Relaxed structures from a DFT study of Si(OEt)4 adsorbed on hydroxylated monoclinic HfO2(-111), with 2.3 terminal OH, 2.3 bridging OH and 2.3 H2O per nm²

They can include metastable forms and reference structures, such as a clean host or a free molecule. Learned potentials proposed many of the starting structures, and made any amorphous part.

A slab (C8H44Hf36O88Si), relaxed in r2SCAN+rVV10 with the first 54 atoms held:
177
Lattice="11.8704 0 0 -4.9449 11.0328 0 0 0 35" pbc="T T F"
H 5.781 0.335 5.001
H 0.175 4.016 5.002
H 6.436 7.677 5
H 2.74 1.61 5.149
H 3.403 8.965 5.148
O 3.085 2.509 5.249
H 2.27 3.106 5.204
H 9.008 5.277 5.155
H 8.532 6.772 5.204
O 3.746 9.864 5.249
H 2.93 10.46 5.204
O -2.521 6.178 5.25
O 6.57 0.337 5.549
O 7.226 7.679 5.548
O 0.965 4.016 5.55
H 7.351 2.435 5.778
H 1.745 6.111 5.779
H -3.86 9.795 5.774
O 7.866 3.129 6.224
O 2.26 6.805 6.224
O -3.345 10.486 6.223
O 10.631 0.476 6.784
O 5.026 4.154 6.785
O -0.58 7.831 6.784
O 4.208 0.469 6.934
O -1.397 4.146 6.936
O 4.867 7.824 6.936
Hf 9.511 2.274 7.338
Hf 3.906 5.952 7.338
Hf -1.699 9.63 7.337
Hf 3.778 2.548 7.42
Hf -1.828 6.225 7.42
Hf 4.438 9.903 7.42
O 8.237 0.675 7.487
O 2.632 4.353 7.487
O -2.974 8.031 7.483
Hf 6.253 0.118 7.598
O 1.75 1.951 7.561
Hf 0.649 3.796 7.598
O 8.016 5.628 7.565
Hf 6.913 7.473 7.598
O 2.41 9.307 7.561
Hf 0.501 0.396 7.899
Hf 6.766 4.074 7.9
Hf 1.161 7.751 7.899
O 5.815 2.093 8.199
O 0.21 5.771 8.199
O 6.476 9.449 8.198
O -0.583 2.231 8.48
O 5.682 5.909 8.48
O 0.077 9.586 8.479
O 8.479 3.11 8.806
O 2.873 6.789 8.806
O -2.731 10.466 8.805
O 3.736 2.843 9.463
O -1.868 6.517 9.46
O 4.397 10.192 9.456
O 6.617 0.16 9.839
O 1.014 3.839 9.842
O 7.275 7.515 9.842
O 0.205 0.29 10.019
O 6.47 3.974 10.025
O 0.865 7.642 10.021
Hf 5.458 1.998 10.363
Hf -0.139 5.67 10.36
Hf 6.123 9.345 10.353
O 4.208 0.412 10.613
Hf -0.266 2.29 10.613
O -1.399 4.094 10.614
O 4.866 7.768 10.621
Hf 0.395 9.642 10.611
Hf 5.993 5.975 10.652
O 9.642 1.686 10.799
Hf 8.506 3.492 10.806
O 4.037 5.357 10.807
Hf 2.91 7.153 10.818
O -1.567 9.036 10.797
Hf -2.7 10.838 10.805
Hf 8.393 0.106 11.025
Hf 2.79 3.774 11.046
Hf -2.816 7.454 11.033
O 1.773 1.799 11.393
O 8.026 5.489 11.403
O 2.435 9.15 11.39
O 7.231 1.945 11.569
O 1.632 5.613 11.583
O -3.98 9.29 11.573
O 4.522 2.937 11.949
O -1.082 6.616 11.936
O 5.187 10.298 11.924
O -0.256 2.619 12.624
O 0.4 9.959 12.625
O 5.976 6.293 12.678
O 8.822 3.538 12.934
O -2.377 10.879 12.931
O 3.235 7.212 12.981
O 8.035 0.001 13.152
O 2.421 3.656 13.189
O -3.163 7.353 13.176
Hf 1.483 1.692 13.516
Hf 7.724 5.383 13.526
Hf 2.138 9.05 13.505
Hf 7.59 1.954 13.786
Hf 1.996 5.622 13.811
Hf -3.621 9.31 13.785
O 0.246 0.131 13.867
O 5.607 1.388 13.867
O -0.005 5.081 13.867
O 0.907 7.483 13.912
O 6.256 8.771 13.911
Hf 5.135 10.588 13.941
Hf 4.474 3.211 13.995
O 6.517 3.801 13.957
Hf -1.133 6.888 13.967
Hf -1.28 3.497 14.078
Hf -0.615 10.839 14.089
Hf 4.975 7.183 14.226
O 9.63 1.623 14.477
O 4.031 5.244 14.481
O -1.58 8.968 14.497
O 3.211 1.596 14.628
O 9.487 5.297 14.634
O 3.883 9.036 14.599
O 0.374 2.653 15.194
O 6.761 6.424 15.15
O 1.058 10.017 15.189
H 7.258 7.178 15.524
H 0.882 3.382 15.601
H 1.577 10.76 15.565
O 7.275 1.493 15.819
O 1.608 5.29 15.838
O -3.94 9.008 15.852
H 11.217 0.521 16.156
H 5.889 2.342 16.162
O 5.087 2.941 16.162
H 0.341 6.235 16.182
O -0.458 6.863 16.174
H 2.502 7.956 16.176
H 6.668 10.037 16.179
O 5.883 10.666 16.151
H 8.086 1.476 16.336
H -0.079 7.75 16.257
H -3.111 9.014 16.34
H 2.34 5.241 16.468
H 5.418 3.779 16.553
O 4.345 7.18 16.703
H 7.865 4.626 16.781
H 3.949 9.844 17.044
C 3.09 7.875 17.085
H 2.722 2.725 17.318
O 6 5.101 17.436
C 7.421 5.144 17.632
H 7.772 6.178 17.586
C 3.329 9.23 17.691
H 2.545 7.224 17.771
H 2.36 9.721 17.815
Si 4.815 6.107 17.88
O 3.516 5.167 18.124
C 2.444 3.028 18.328
H 1.466 3.513 18.3
H 6.112 8.602 18.406
H 3.796 9.149 18.673
H 2.368 2.132 18.947
H 4.471 3.491 18.89
C 3.482 3.96 18.905
C 7.789 4.483 18.939
H 7.448 3.446 18.951
H 8.873 4.491 19.066
O 5.202 6.923 19.229
H 7.188 7.504 19.285
C 6.192 7.96 19.291
H 7.335 5.005 19.785
H 3.244 4.235 19.937
C 5.998 8.757 20.559
H 5.015 9.228 20.577
H 6.757 9.538 20.627
H 6.085 8.109 21.432

A slab (C8H44Hf36O88Si), relaxed in r2SCAN+rVV10 with the first 54 atoms held:
177
Lattice="11.8704 0 0 -4.9449 11.0328 0 0 0 35" pbc="T T F"
H 5.781 0.335 5.001
H 0.175 4.016 5.002
H 6.436 7.677 5
H 2.74 1.61 5.149
H 3.403 8.965 5.148
O 3.085 2.509 5.249
H 2.27 3.106 5.204
H 9.008 5.277 5.155
H 8.532 6.772 5.204
O 3.746 9.864 5.249
H 2.93 10.46 5.204
O -2.521 6.178 5.25
O 6.57 0.337 5.549
O 7.226 7.679 5.548
O 0.965 4.016 5.55
H 7.351 2.435 5.778
H 1.745 6.111 5.779
H -3.86 9.795 5.774
O 7.866 3.129 6.224
O 2.26 6.805 6.224
O -3.345 10.486 6.223
O 10.631 0.476 6.784
O 5.026 4.154 6.785
O -0.58 7.831 6.784
O 4.208 0.469 6.934
O -1.397 4.146 6.936
O 4.867 7.824 6.936
Hf 9.511 2.274 7.338
Hf 3.906 5.952 7.338
Hf -1.699 9.63 7.337
Hf 3.778 2.548 7.42
Hf -1.828 6.225 7.42
Hf 4.438 9.903 7.42
O 8.237 0.675 7.487
O 2.632 4.353 7.487
O -2.974 8.031 7.483
Hf 6.253 0.118 7.598
O 1.75 1.951 7.561
Hf 0.649 3.796 7.598
O 8.016 5.628 7.565
Hf 6.913 7.473 7.598
O 2.41 9.307 7.561
Hf 0.501 0.396 7.899
Hf 6.766 4.074 7.9
Hf 1.161 7.751 7.899
O 5.815 2.093 8.199
O 0.21 5.771 8.199
O 6.476 9.449 8.198
O -0.583 2.231 8.48
O 5.682 5.909 8.48
O 0.077 9.586 8.479
O 8.479 3.11 8.806
O 2.873 6.789 8.806
O -2.731 10.466 8.805
O 4.41 10.224 9.445
O 3.745 2.858 9.466
O -1.858 6.541 9.45
O 6.617 0.18 9.841
O 1.02 3.843 9.835
O 7.285 7.524 9.838
O 0.204 0.297 10.022
O 6.47 3.972 10.021
O 0.853 7.637 10.029
Hf -0.137 5.665 10.348
Hf 6.131 9.352 10.342
Hf 5.466 2 10.359
O 4.207 0.416 10.58
Hf -0.269 2.301 10.629
O -1.41 4.086 10.553
Hf 5.995 5.977 10.614
O 4.864 7.764 10.552
Hf 0.393 9.657 10.652
O 9.648 1.686 10.85
Hf 8.516 3.495 10.811
O 4.048 5.351 10.824
Hf 2.907 7.16 10.793
Hf -2.688 10.857 10.814
O -1.55 9.04 10.869
Hf 8.384 0.105 11.022
Hf 2.79 3.768 11.049
Hf -2.817 7.456 11.026
O 2.433 9.164 11.332
O 1.773 1.814 11.373
O 8.026 5.489 11.384
O 7.226 1.961 11.588
O 1.64 5.59 11.578
O -3.954 9.32 11.557
O -1.138 6.5 11.93
O 5.128 10.208 11.907
O 4.522 2.908 11.969
O -0.205 2.755 12.622
O 6.031 6.368 12.628
O 0.433 10.06 12.664
O 3.284 7.24 12.901
O 8.815 3.596 12.974
O -2.278 11.019 13.023
O 2.461 3.656 13.234
O -3.176 7.395 13.158
O 3.046 11.018 13.156
Hf 2.175 9.031 13.447
Hf 1.432 1.731 13.498
Hf 7.756 5.423 13.505
O 0.86 7.477 13.541
O 0.22 0.125 13.587
Hf 7.604 1.972 13.784
Hf 2.012 5.691 13.766
Hf -3.587 9.37 13.771
O 6.501 3.841 13.948
Hf -1.105 6.939 13.93
Hf 5.142 10.588 13.902
O 5.585 1.437 14.045
Hf 4.52 3.295 13.989
O 6.33 8.774 13.994
O 0.084 5.091 14.146
Hf 5.003 7.212 14.115
O 9.656 1.566 14.225
Hf -1.285 3.534 14.183
Hf -0.565 10.835 14.256
O 4.078 5.296 14.409
O -1.559 8.957 14.451
O -2.382 5.412 14.595
O 3.909 9.005 14.606
O 3.099 1.666 14.972
O 0.258 2.412 15.098
O 1.111 9.765 15.109
O 6.675 6.352 15.204
H 7.19 7.048 15.634
O 2.054 6.503 15.688
O -3.806 9.524 15.836
H 1.662 10.119 15.809
H 11.168 0.8 15.927
O 7.674 1.943 15.896
H 0.885 2.551 15.871
O 5.889 10.921 16.042
H 0.603 6.848 16.058
O -0.389 7.105 16.075
H 6.724 10.364 16.146
H 8.298 1.254 16.157
H 8.867 2.934 16.245
H -0.394 8.068 16.162
O 4.547 3.13 16.251
O 9.736 3.465 16.308
H 2.621 6.044 16.313
H -2.994 9.525 16.348
H 6.247 4.232 16.439
H 9.473 4.39 16.423
O 4.315 0.355 16.552
Si 3.475 1.903 16.708
H 6.353 0.361 16.878
O 1.891 2.474 16.922
H 0.369 4.627 16.912
C 5.47 3.856 17.102
H 4.405 5.717 17.105
C 5.45 0.124 17.443
H 0.792 8.988 17.379
H 5.913 3.147 17.799
C 4.788 4.99 17.824
C 0.833 4.438 17.879
H 1.724 5.06 17.963
H 0.248 2.389 18.125
C 1.171 2.976 18.056
C 0.53 9.782 18.075
H 5.416 0.881 18.215
H -2.324 10.503 18.283
O 3.762 2.007 18.382
H 3.978 4.622 18.454
H 5.513 5.505 18.457
H -0.423 9.538 18.544
H 0.132 4.748 18.657
H 1.356 0.561 18.842
H 1.291 9.782 18.861
H 1.749 2.829 18.964
C 2.31 0.111 19.108
C 3.376 1.148 19.435
H 4.265 0.626 19.816
H -2.795 10.506 19.981
H 3.021 1.779 20.261

A slab (C8H44Hf36O88Si), relaxed in r2SCAN+rVV10 with the first 54 atoms held:
177
Lattice="11.8704 0 0 -4.9449 11.0328 0 0 0 35" pbc="T T F"
H 5.781 0.335 5.001
H 0.175 4.016 5.002
H 6.436 7.677 5
H 2.74 1.61 5.149
H 3.403 8.965 5.148
O 3.085 2.509 5.249
H 2.27 3.106 5.204
H 9.008 5.277 5.155
H 8.532 6.772 5.204
O 3.746 9.864 5.249
H 2.93 10.46 5.204
O -2.521 6.178 5.25
O 6.57 0.337 5.549
O 7.226 7.679 5.548
O 0.965 4.016 5.55
H 7.351 2.435 5.778
H 1.745 6.111 5.779
H -3.86 9.795 5.774
O 7.866 3.129 6.224
O 2.26 6.805 6.224
O -3.345 10.486 6.223
O 10.631 0.476 6.784
O 5.026 4.154 6.785
O -0.58 7.831 6.784
O 4.208 0.469 6.934
O -1.397 4.146 6.936
O 4.867 7.824 6.936
Hf 9.511 2.274 7.338
Hf 3.906 5.952 7.338
Hf -1.699 9.63 7.337
Hf 3.778 2.548 7.42
Hf -1.828 6.225 7.42
Hf 4.438 9.903 7.42
O 8.237 0.675 7.487
O 2.632 4.353 7.487
O -2.974 8.031 7.483
Hf 6.253 0.118 7.598
O 1.75 1.951 7.561
Hf 0.649 3.796 7.598
O 8.016 5.628 7.565
Hf 6.913 7.473 7.598
O 2.41 9.307 7.561
Hf 0.501 0.396 7.899
Hf 6.766 4.074 7.9
Hf 1.161 7.751 7.899
O 5.815 2.093 8.199
O 0.21 5.771 8.199
O 6.476 9.449 8.198
O -0.583 2.231 8.48
O 5.682 5.909 8.48
O 0.077 9.586 8.479
O 8.479 3.11 8.806
O 2.873 6.789 8.806
O -2.731 10.466 8.805
O 3.738 2.839 9.459
O -1.869 6.515 9.456
O 4.396 10.199 9.464
O 6.62 0.162 9.842
O 1.01 3.838 9.842
O 7.277 7.515 9.839
O 0.204 0.296 10.024
O 6.471 3.964 10.022
O 0.865 7.647 10.019
Hf 5.467 1.992 10.361
Hf -0.142 5.666 10.353
Hf 6.117 9.354 10.364
O 4.206 0.416 10.611
O -1.398 4.091 10.622
Hf 6 5.964 10.611
O 4.868 7.768 10.616
Hf 0.395 9.646 10.612
Hf -0.273 2.298 10.651
O 9.642 1.68 10.807
Hf 8.515 3.475 10.821
O 4.037 5.359 10.795
Hf 2.905 7.161 10.806
O -1.568 9.04 10.8
Hf -2.703 10.846 10.805
Hf 8.395 0.099 11.049
Hf 2.79 3.777 11.032
Hf -2.818 7.459 11.025
O 1.761 1.811 11.399
O 8.04 5.471 11.394
O 2.434 9.157 11.395
O 7.237 1.936 11.585
O 1.622 5.612 11.572
O -3.98 9.299 11.568
O 4.524 2.935 11.937
O -1.079 6.618 11.925
O 5.183 10.297 11.949
O 6.002 6.277 12.621
O 0.406 9.981 12.623
O -0.29 2.611 12.681
O 3.22 7.198 12.93
O -2.389 10.89 12.931
O 8.843 3.53 12.985
O 2.442 3.677 13.174
O -3.173 7.354 13.153
O 3.089 11.02 13.196
Hf 1.463 1.703 13.519
Hf 7.739 5.371 13.511
Hf 2.14 9.048 13.516
Hf 7.604 1.95 13.824
Hf 1.983 5.633 13.785
Hf -3.623 9.309 13.783
O 5.607 1.404 13.88
O 6.509 3.807 13.918
O -0.011 5.096 13.918
Hf -1.134 6.909 13.939
O 0.901 7.489 13.869
O 6.264 8.748 13.855
O 0.253 0.123 13.969
Hf 4.473 3.213 13.968
Hf 5.134 10.568 13.999
Hf 4.989 7.165 14.082
Hf -0.618 10.854 14.078
Hf -1.282 3.502 14.236
O 9.642 1.578 14.518
O 4.023 5.291 14.498
O -1.58 8.98 14.478
O 3.225 1.616 14.623
O -2.389 5.35 14.607
O 3.869 8.95 14.618
O 0.523 2.742 15.14
O 6.659 6.363 15.171
O 1.034 10.007 15.197
H 1.012 3.494 15.524
H 7.179 7.105 15.55
H 1.546 10.728 15.611
O -3.936 8.828 15.813
O 7.223 1.634 15.855
O 1.67 5.35 15.857
H 5.926 2.545 16.19
O 5.11 3.152 16.177
H 0.389 6.372 16.187
O -0.407 6.986 16.159
H -0.032 7.88 16.167
H 6.516 9.65 16.156
O 5.714 10.245 16.159
H 5.463 4.041 16.32
H 2.508 5.365 16.332
H -3.121 8.813 16.324
H 7.64 4.252 16.369
H 1.585 0.798 16.547
H 7.969 1.661 16.468
H 10.993 0.044 16.568
O 10.246 3.611 16.766
H -2.159 5.596 16.788
O -0.209 1.3 17.367
C 7.992 4.445 17.381
C 9.472 4.72 17.375
C 1.219 1.207 17.489
H 3.421 10.305 17.458
H 1.65 2.206 17.588
H 7.476 5.338 17.742
Si 10.659 2.459 17.89
H 7.734 3.599 18.017
H 0.659 4.505 18.125
O 9.273 1.695 18.241
H 7.142 0.141 18.411
H -2.028 4.862 18.391
H -3.797 10.356 18.519
C 3.149 10.641 18.46
H 2.663 0.219 18.726
C 1.577 0.318 18.655
C 9.172 0.498 19.033
H 5.191 11.011 19.036
H 3.022 9.761 19.094
O -0.556 3.179 19.189
C 0.361 4.284 19.157
H -0.165 5.164 19.54
H 1.205 0.733 19.594
H 2.132 3.138 19.63
C 1.565 3.984 20.019
H 2.226 4.853 20.046
H 8.939 0.797 20.059
H 1.256 3.753 21.039

A slab (C8H44Hf36O88Si), relaxed in r2SCAN+rVV10 with the first 54 atoms held:
177
Lattice="11.8704 0 0 -4.9449 11.0328 0 0 0 35" pbc="T T F"
H 5.781 0.335 5.001
H 0.175 4.016 5.002
H 6.436 7.677 5
H 2.74 1.61 5.149
H 3.403 8.965 5.148
O 3.085 2.509 5.249
H 2.27 3.106 5.204
H 9.008 5.277 5.155
H 8.532 6.772 5.204
O 3.746 9.864 5.249
H 2.93 10.46 5.204
O -2.521 6.178 5.25
O 6.57 0.337 5.549
O 7.226 7.679 5.548
O 0.965 4.016 5.55
H 7.351 2.435 5.778
H 1.745 6.111 5.779
H -3.86 9.795 5.774
O 7.866 3.129 6.224
O 2.26 6.805 6.224
O -3.345 10.486 6.223
O 10.631 0.476 6.784
O 5.026 4.154 6.785
O -0.58 7.831 6.784
O 4.208 0.469 6.934
O -1.397 4.146 6.936
O 4.867 7.824 6.936
Hf 9.511 2.274 7.338
Hf 3.906 5.952 7.338
Hf -1.699 9.63 7.337
Hf 3.778 2.548 7.42
Hf -1.828 6.225 7.42
Hf 4.438 9.903 7.42
O 8.237 0.675 7.487
O 2.632 4.353 7.487
O -2.974 8.031 7.483
Hf 6.253 0.118 7.598
O 1.75 1.951 7.561
Hf 0.649 3.796 7.598
O 8.016 5.628 7.565
Hf 6.913 7.473 7.598
O 2.41 9.307 7.561
Hf 0.501 0.396 7.899
Hf 6.766 4.074 7.9
Hf 1.161 7.751 7.899
O 5.815 2.093 8.199
O 0.21 5.771 8.199
O 6.476 9.449 8.198
O -0.583 2.231 8.48
O 5.682 5.909 8.48
O 0.077 9.586 8.479
O 8.479 3.11 8.806
O 2.873 6.789 8.806
O -2.731 10.466 8.805
O 3.736 2.843 9.458
O -1.868 6.518 9.457
O 4.398 10.202 9.464
O 6.619 0.162 9.841
O 1.011 3.838 9.839
O 7.278 7.515 9.84
O 0.205 0.294 10.024
O 6.47 3.967 10.021
O 0.865 7.647 10.02
Hf 5.463 1.994 10.36
Hf -0.14 5.667 10.354
Hf 6.117 9.353 10.366
O 4.204 0.415 10.607
Hf -0.27 2.296 10.639
O -1.398 4.09 10.612
Hf 6.002 5.965 10.616
O 4.868 7.769 10.612
Hf 0.395 9.646 10.613
O 9.646 1.682 10.813
Hf 8.514 3.481 10.816
O 4.038 5.362 10.803
Hf 2.905 7.162 10.807
O -1.567 9.038 10.807
Hf -2.703 10.844 10.805
Hf 8.396 0.1 11.047
Hf 2.787 3.78 11.034
Hf -2.817 7.452 11.029
O 1.759 1.811 11.4
O 8.038 5.473 11.398
O 2.437 9.159 11.393
O 7.237 1.939 11.575
O 1.624 5.613 11.573
O -3.978 9.292 11.572
O 4.513 2.938 11.93
O -1.086 6.602 11.931
O 5.181 10.292 11.953
O 6.013 6.297 12.628
O 0.414 9.986 12.621
O -0.278 2.631 12.668
O 3.229 7.213 12.936
O -2.385 10.898 12.93
O 8.846 3.538 12.972
O 2.431 3.679 13.183
O -3.17 7.343 13.167
O 3.09 11.024 13.194
Hf 1.47 1.701 13.524
Hf 7.745 5.37 13.527
Hf 2.146 9.053 13.514
O 5.595 1.407 13.846
Hf 7.594 1.959 13.806
Hf 1.985 5.643 13.794
O 0.896 7.495 13.835
Hf -3.618 9.307 13.779
O 0.253 0.124 13.925
O 6.5 3.812 13.877
O -0.004 5.091 13.939
O 6.266 8.753 13.874
Hf 4.467 3.22 13.964
Hf -1.136 6.902 13.951
Hf 5.139 10.576 14.003
Hf 4.994 7.168 14.091
Hf -0.618 10.86 14.072
Hf -1.279 3.486 14.192
O 9.634 1.593 14.511
O 4.024 5.295 14.485
O -1.578 8.983 14.462
O 3.224 1.624 14.626
O -2.386 5.324 14.648
O 3.874 8.965 14.636
O 0.463 2.679 15.178
O 6.656 6.337 15.193
O 1.032 10.013 15.197
H 0.952 3.417 15.583
H 7.178 7.072 15.58
H 1.541 10.747 15.592
O 7.178 1.677 15.814
O -3.932 8.832 15.807
O 1.678 5.443 15.864
H 5.952 2.583 16.15
O -0.397 7.07 16.125
H -0.039 7.971 16.1
O 5.138 3.208 16.152
H 5.511 4.096 16.246
H 0.41 6.469 16.171
H 6.6 9.716 16.155
O 5.806 10.331 16.159
H -3.125 8.845 16.332
H 2.502 5.449 16.36
H 7.912 1.664 16.451
H 11.083 0.105 16.599
H 1.858 0.484 16.623
H -2.187 5.479 16.919
O 10.198 3.532 17.206
H 1.234 2.672 17.635
H 3.771 10.327 17.58
C 1.99 0.657 17.692
O 8.94 1.315 17.813
C -1.983 4.837 17.772
H 3.021 0.977 17.856
O -0.308 1.308 17.867
H 0.088 5.332 18.02
H 6.496 0.355 18.095
C 1.037 1.73 18.154
Si 10.247 2.208 18.166
H -3.133 10.757 18.231
C 8.6 0.033 18.375
H 8.968 4.758 18.363
C -0.835 5.37 18.6
C 7.181 0.067 18.893
H -1.026 6.414 18.855
H 1.121 1.901 19.232
H 4.367 10.818 19.17
H 1.951 10.109 19.253
H -0.694 4.798 19.517
H 7.073 0.777 19.715
O 10.273 2.565 19.753
H 8.234 2.917 19.939
C 9.156 2.999 20.526
H 9.301 4.057 20.772
H 8.89 1.119 21.541
C 9.057 2.17 21.785
H 9.978 2.246 22.363
H 8.227 2.517 22.404

The free adsorbate (C8H20O4Si), relaxed in r2SCAN+rVV10:
33
C8H20O4Si
Si -0.139 0.306 0.092
C -1.92 1.251 -2.564
C -1.725 2.016 -1.272
O -0.474 1.708 -0.655
H -1.961 0.177 -2.379
H -1.098 1.45 -3.254
H -2.854 1.554 -3.044
H -2.537 1.802 -0.571
H -1.716 3.092 -1.46
C 2.795 1.505 2.458
C 1.443 1.643 1.799
O 1.243 0.535 0.919
H 2.975 2.343 3.134
H 2.85 0.579 3.031
H 3.584 1.492 1.706
H 0.647 1.659 2.553
H 1.379 2.573 1.227
C -2.539 -2.201 0.857
C -1.587 -1.334 1.649
O -1.421 -0.062 1.017
H -3.503 -1.702 0.748
H -2.132 -2.4 -0.135
H -2.699 -3.154 1.366
H -1.977 -1.142 2.652
H -0.616 -1.832 1.76
C 2.313 -1.938 -1.184
C 1.255 -1.029 -1.767
O 0.119 -0.955 -0.9
H 3.16 -2.023 -1.868
H 2.67 -1.54 -0.233
H 1.904 -2.935 -1.014
H 1.663 -0.026 -1.942
H 0.897 -1.412 -2.727
